Relaxed structures: P-31m Ta2N(10-10) on Pmn21 WTe2(001)

5 cells of Ta2N(10-10) on 6 of WTe2(001), with [1-21-3] along [110]; the film is strained by +2.9% and −1.5% in the plane and −0.8% along its normal. The learned potential PET-MAD placed the film on the substrate, for up to three pairs of terminations. DFT then relaxed up to 6 Å on each side of the interface, with the rest of the substrate held and the rest of the film rigid, and the same atoms of each slab alone.

The interface (45 N, 90 Ta, 48 Te and 24 W atoms), relaxed in r2SCAN+rVV10:
207
Lattice="3.4966 6.2794 0 -17.4832 6.2794 0 0 0 40.32" pbc="T T F"
Te -1.74 1.877 7.329
Te -15.727 8.157 7.329
Te -12.23 8.157 7.329
Te -8.733 8.157 7.329
Te -5.237 8.157 7.329
Te -1.74 8.157 7.329
Te -10.486 4.989 7.936
Te -6.99 4.989 7.936
Te -3.493 4.989 7.936
Te 0.004 4.989 7.936
Te -13.983 11.268 7.936
Te -10.486 11.268 7.936
W -3.49 2.506 9.304
W 0.007 2.506 9.304
W -13.98 8.785 9.304
W -10.483 8.785 9.304
W -6.987 8.785 9.304
W -3.49 8.785 9.304
W -15.736 6.552 9.516
W -12.24 6.552 9.516
W -8.743 6.552 9.516
W -5.247 6.552 9.516
W -1.75 6.552 9.516
W 1.747 6.552 9.516
Te -8.746 4.063 10.871
Te -5.249 4.063 10.871
Te -1.752 4.063 10.871
Te 1.744 4.063 10.871
Te -12.242 10.343 10.871
Te -8.746 10.343 10.871
Te 0 0.895 11.492
Te -13.987 7.175 11.492
Te -10.49 7.175 11.492
Te -6.993 7.175 11.492
Te -3.497 7.175 11.492
Te 0 7.175 11.492
Te -13.925 9.895 14.491
Te -6.95 9.885 14.546
Te 0.034 3.537 14.636
Te -7.017 3.582 14.562
Te -3.424 3.616 14.581
Te -10.464 9.842 14.649
Te -15.61 6.788 15.128
Te -8.749 6.766 15.123
Te -1.726 6.829 15.064
Te -12.231 6.699 15.244
Te -5.234 6.681 15.238
Te 1.763 6.745 15.206
W -5.224 3.03 16.507
W -12.306 9.2 16.538
W -8.597 9.248 16.548
W -15.581 9.255 16.544
W -1.757 2.961 16.629
W -5.259 9.203 16.555
W -13.803 11.523 16.638
W -7.159 5.213 16.705
W -0.169 5.25 16.689
W -3.274 5.266 16.717
W -14.045 5.162 16.812
W -10.446 5.168 16.77
Te -3.561 1.376 18.103
Te -10.457 7.709 18.143
Te -3.421 7.759 18.105
Te 0.096 1.441 18.156
Te -7.061 7.639 18.156
Te -13.998 7.651 18.229
Te 1.798 4.796 18.447
Te -5.185 4.676 18.584
Te -12.325 10.738 18.674
Te -12.231 4.499 18.775
Te -8.71 4.48 18.751
Te -1.697 4.607 18.822
Ta -9.361 8.146 20.924
Ta 0.584 1.824 21.044
Ta -0.821 6.898 20.979
N -3.722 2.501 21.107
Ta -7.954 3.103 21.088
N 1.184 3.697 21.105
Ta -10.54 4.347 21.119
Ta -5.72 5.585 21.143
Ta 1.78 5.649 21.146
N -9.953 6.261 21.077
Ta -14.256 6.946 21.089
N -5.113 7.486 21.111
Ta -11.933 9.381 21.122
Ta -3.146 4.393 21.174
N -11.298 11.332 21.154
N -0.541 0.589 22.417
N -6.859 4.338 22.436
N -1.898 5.64 22.386
N -13.104 8.172 22.412
N -8.249 9.388 22.35
Ta -2.207 1.962 22.483
Ta -5.208 2.943 22.538
Ta -0.27 4.255 22.503
Ta -8.476 5.771 22.506
Ta -11.451 6.781 22.471
Ta -3.603 6.977 22.508
Ta -6.583 8.021 22.511
Ta -14.786 9.524 22.506
Ta -9.872 10.772 22.529
Ta -12.846 11.803 22.501
Ta 0.434 1.716 24.012
N -3.679 2.481 24.03
Ta -7.83 3.232 24.024
N 1.2 3.729 24.03
Ta -10.747 4.259 24.018
Ta -2.898 4.487 24.021
Ta -5.859 5.481 24.034
Ta 1.985 5.743 24.043
N -9.971 6.265 24.009
Ta -0.935 6.744 23.992
Ta -14.082 7.03 24.024
N -5.086 7.497 24.032
Ta -9.214 8.276 23.98
Ta -12.133 9.283 24.029
N -11.362 11.296 24.037
Ta -2.214 1.969 25.528
Ta -5.135 2.996 25.536
N -9.281 3.742 25.537
Ta -0.25 4.249 25.531
N -4.374 4.996 25.534
Ta -8.519 5.745 25.53
N 0.508 6.247 25.538
Ta -11.444 6.768 25.518
Ta -3.604 6.992 25.522
N -15.57 7.508 25.531
Ta -6.553 8.021 25.528
N -10.665 8.764 25.532
Ta -14.809 9.503 25.534
Ta -9.91 10.761 25.54
Ta -12.837 11.794 25.531
Ta 0.439 1.753 27.044
N -1.231 3.111 27.043
Ta -7.801 3.212 27.046
Ta -10.75 4.265 27.044
Ta -2.906 4.468 27.046
Ta -5.855 5.521 27.044
N -12.42 5.623 27.043
Ta 1.989 5.724 27.046
Ta -0.959 6.777 27.044
N -7.525 6.879 27.043
Ta -14.096 6.98 27.046
N -2.629 8.135 27.043
Ta -9.2 8.236 27.046
Ta -12.149 9.289 27.044
N -13.819 10.647 27.043
Ta -5.14 2.989 28.55
Ta -0.244 4.245 28.55
Ta -11.434 6.757 28.55
Ta -6.538 8.013 28.55
Ta -12.832 11.78 28.55
Ta -2.216 1.975 28.552
N -9.275 3.74 28.554
N -4.38 4.996 28.554
Ta -8.51 5.742 28.552
N 0.516 6.252 28.554
Ta -3.615 6.998 28.552
N -15.569 7.508 28.554
N -10.673 8.764 28.554
Ta -14.804 9.51 28.552
Ta -9.909 10.766 28.552
Ta 0.45 1.723 30.072
N -3.68 2.481 30.066
Ta -7.811 3.24 30.076
N 1.215 3.736 30.066
Ta -10.739 4.235 30.072
Ta -2.916 4.496 30.076
Ta -5.844 5.491 30.072
Ta 1.979 5.752 30.076
N -9.974 6.248 30.066
Ta -0.949 6.747 30.072
Ta -14.105 7.007 30.076
N -5.079 7.504 30.066
Ta -9.21 8.263 30.076
Ta -12.138 9.258 30.072
N -11.373 11.272 30.066
Ta -2.185 1.943 31.584
Ta -5.174 3.012 31.581
Ta -0.278 4.268 31.581
Ta -8.479 5.711 31.584
Ta -11.467 6.78 31.581
Ta -3.584 6.967 31.584
Ta -6.572 8.036 31.581
Ta -14.773 9.479 31.584
Ta -9.878 10.735 31.584
Ta -12.866 11.803 31.581
N -0.529 0.595 31.656
N -6.823 4.363 31.656
N -1.928 5.619 31.656
N -13.117 8.131 31.656
N -8.222 9.387 31.656
Ta 0.649 1.836 32.946
Ta -10.541 4.348 32.946
Ta -5.645 5.604 32.946
Ta -0.75 6.86 32.946
Ta -11.939 9.372 32.946
Ta -8.001 3.125 32.953
Ta -3.106 4.381 32.953
Ta 1.79 5.636 32.953
Ta -14.295 6.892 32.953
Ta -9.399 8.148 32.953
N -3.681 2.482 33.081
N 1.214 3.738 33.081
N -9.975 6.25 33.081
N -5.08 7.506 33.081
N -11.373 11.273 33.081

The strained slab of P-31m Ta2N(10-10) alone (45 N and 90 Ta atoms), relaxed in r2SCAN+rVV10:
135
Lattice="3.4966 6.2794 0 -17.4832 6.2794 0 0 0 25.6" pbc="T T F"
N -3.616 2.412 6.809
N 1.28 3.668 6.809
N -9.91 6.18 6.809
N -5.015 7.436 6.808
N -11.309 11.203 6.809
Ta 0.676 1.789 6.902
Ta -7.907 3.034 6.901
Ta -10.513 4.301 6.902
Ta -3.011 4.29 6.901
Ta 1.884 5.546 6.901
Ta -5.618 5.557 6.902
Ta -14.2 6.802 6.901
Ta -0.723 6.813 6.902
Ta -9.305 8.057 6.901
Ta -11.912 9.324 6.902
N -0.469 0.528 8.173
Ta -2.125 1.885 8.24
Ta -5.107 2.938 8.241
Ta -0.212 4.194 8.24
N -6.763 4.296 8.173
N -1.867 5.551 8.173
Ta -8.419 5.652 8.24
Ta -11.401 6.706 8.24
Ta -3.524 6.908 8.24
Ta -6.506 7.962 8.24
N -13.057 8.063 8.173
N -8.161 9.319 8.173
Ta -14.713 9.42 8.24
Ta -9.818 10.676 8.24
Ta -12.8 11.729 8.24
Ta 0.519 1.661 9.757
N -3.615 2.411 9.786
Ta -7.75 3.161 9.757
N 1.28 3.667 9.786
Ta -10.671 4.173 9.757
Ta -2.855 4.417 9.757
Ta -5.775 5.429 9.757
Ta 2.041 5.673 9.757
N -9.909 6.179 9.786
Ta -0.88 6.685 9.757
Ta -14.044 6.929 9.757
N -5.014 7.435 9.786
Ta -9.149 8.185 9.757
Ta -12.069 9.197 9.757
N -11.308 11.202 9.786
Ta -2.151 1.897 11.281
Ta -5.081 2.926 11.28
N -9.21 3.667 11.295
Ta -0.185 4.182 11.28
N -4.315 4.923 11.295
Ta -8.445 5.665 11.281
N 0.581 6.179 11.295
Ta -11.374 6.693 11.28
Ta -3.549 6.921 11.281
N -15.504 7.435 11.295
Ta -6.479 7.949 11.28
N -10.609 8.691 11.295
Ta -14.739 9.432 11.281
Ta -9.843 10.688 11.281
Ta -12.773 11.717 11.28
Ta 0.504 1.681 12.8
N -1.166 3.039 12.799
Ta -7.737 3.14 12.802
Ta -10.685 4.193 12.8
Ta -2.842 4.396 12.802
Ta -5.79 5.449 12.8
N -12.355 5.551 12.799
Ta 2.054 5.652 12.802
Ta -0.895 6.705 12.8
N -7.46 6.807 12.799
Ta -14.031 6.908 12.802
N -2.565 8.063 12.799
Ta -9.136 8.164 12.802
Ta -12.084 9.216 12.8
N -13.754 10.575 12.799
Ta -2.152 1.903 14.308
Ta -5.075 2.917 14.306
N -9.21 3.668 14.31
Ta -0.18 4.173 14.306
N -4.315 4.924 14.31
Ta -8.445 5.67 14.308
N 0.58 6.18 14.31
Ta -11.369 6.685 14.306
Ta -3.55 6.926 14.308
N -15.504 7.436 14.31
Ta -6.474 7.941 14.306
N -10.609 8.692 14.31
Ta -14.739 9.438 14.308
Ta -9.844 10.694 14.308
Ta -12.768 11.708 14.306
Ta 0.515 1.651 15.828
N -3.615 2.408 15.822
Ta -7.747 3.168 15.832
N 1.28 3.664 15.822
Ta -10.675 4.163 15.828
Ta -2.852 4.423 15.832
Ta -5.779 5.419 15.828
Ta 2.044 5.679 15.832
N -9.909 6.176 15.822
Ta -0.884 6.675 15.828
Ta -14.041 6.935 15.832
N -5.014 7.432 15.822
Ta -9.145 8.191 15.832
Ta -12.073 9.186 15.828
N -11.308 11.199 15.822
Ta -2.12 1.871 17.34
Ta -5.109 2.94 17.337
Ta -0.214 4.196 17.337
Ta -8.414 5.639 17.34
Ta -11.403 6.707 17.337
Ta -3.519 6.895 17.34
Ta -6.508 7.963 17.337
Ta -14.708 9.406 17.34
Ta -9.813 10.662 17.34
Ta -12.802 11.731 17.337
N -0.465 0.523 17.412
N -6.758 4.291 17.412
N -1.863 5.547 17.412
N -13.053 8.059 17.412
N -8.157 9.314 17.412
Ta 0.713 1.764 18.702
Ta -7.936 3.053 18.709
Ta -10.476 4.276 18.702
Ta -3.041 4.308 18.709
Ta -5.581 5.532 18.702
Ta 1.854 5.564 18.709
Ta -14.23 6.82 18.709
Ta -0.685 6.788 18.702
Ta -9.335 8.076 18.709
Ta -11.874 9.3 18.702
N -3.616 2.41 18.836
N 1.279 3.666 18.836
N -9.91 6.178 18.836
N -5.015 7.433 18.836
N -11.309 11.201 18.836
